Relaxed structures: Fm-3m SrCl2(111) on P63mc CdSe(10-10)

3 cells of SrCl2(111) on 2 of CdSe(10-10), with [11-2] along [1-21-3]; the film is strained by +1.5% and −4.5% in the plane and +2.2% along its normal. The learned potential PET-MAD placed the film on the substrate, for up to three pairs of terminations. DFT then relaxed up to 6 Å on each side of the interface, with the rest of the substrate held and the rest of the film rigid, and the same atoms of each slab alone.

The strained slab of Fm-3m SrCl2(111) alone (30 Cl and 15 Sr atoms), relaxed in r2SCAN+rVV10:
45
Lattice="4.3285 7.0487 0 -4.3285 7.0487 0 0 0 32" pbc="T T F"
Cl 0.402 1.826 6.658
Cl 0.402 6.525 6.658
Cl 0.402 11.224 6.658
Sr 1.833 4.176 7.811
Sr -2.496 6.526 7.811
Sr 1.833 8.876 7.811
Cl -1.023 4.176 8.86
Cl 3.305 6.526 8.86
Cl -1.023 8.875 8.86
Cl 1.742 4.176 10.845
Cl -2.586 6.526 10.845
Cl 1.742 8.875 10.845
Sr -1.13 4.176 11.892
Sr 3.198 6.526 11.892
Sr -1.131 8.875 11.892
Cl 0.342 1.826 12.943
Cl 0.342 6.525 12.943
Cl 0.342 11.225 12.943
Cl -1.162 4.176 14.95
Cl 3.167 6.525 14.95
Cl -1.162 8.875 14.95
Sr 0.312 1.827 16
Sr 0.312 6.526 16
Sr 0.312 11.225 16
Cl 1.785 4.176 17.051
Cl -2.543 6.525 17.051
Cl 1.785 8.875 17.051
Cl 0.281 1.826 19.058
Cl 0.281 6.525 19.058
Cl 0.281 11.224 19.058
Sr 1.755 4.176 20.109
Sr -2.573 6.526 20.109
Sr 1.755 8.875 20.109
Cl -1.118 4.176 21.158
Cl 3.21 6.526 21.158
Cl -1.118 8.875 21.158
Cl 1.645 4.175 23.142
Cl -2.683 6.525 23.142
Cl 1.645 8.874 23.142
Sr -1.211 4.175 24.189
Sr 3.118 6.525 24.189
Sr -1.211 8.874 24.189
Cl 0.225 1.827 25.342
Cl 0.225 6.526 25.342
Cl 0.225 11.225 25.342
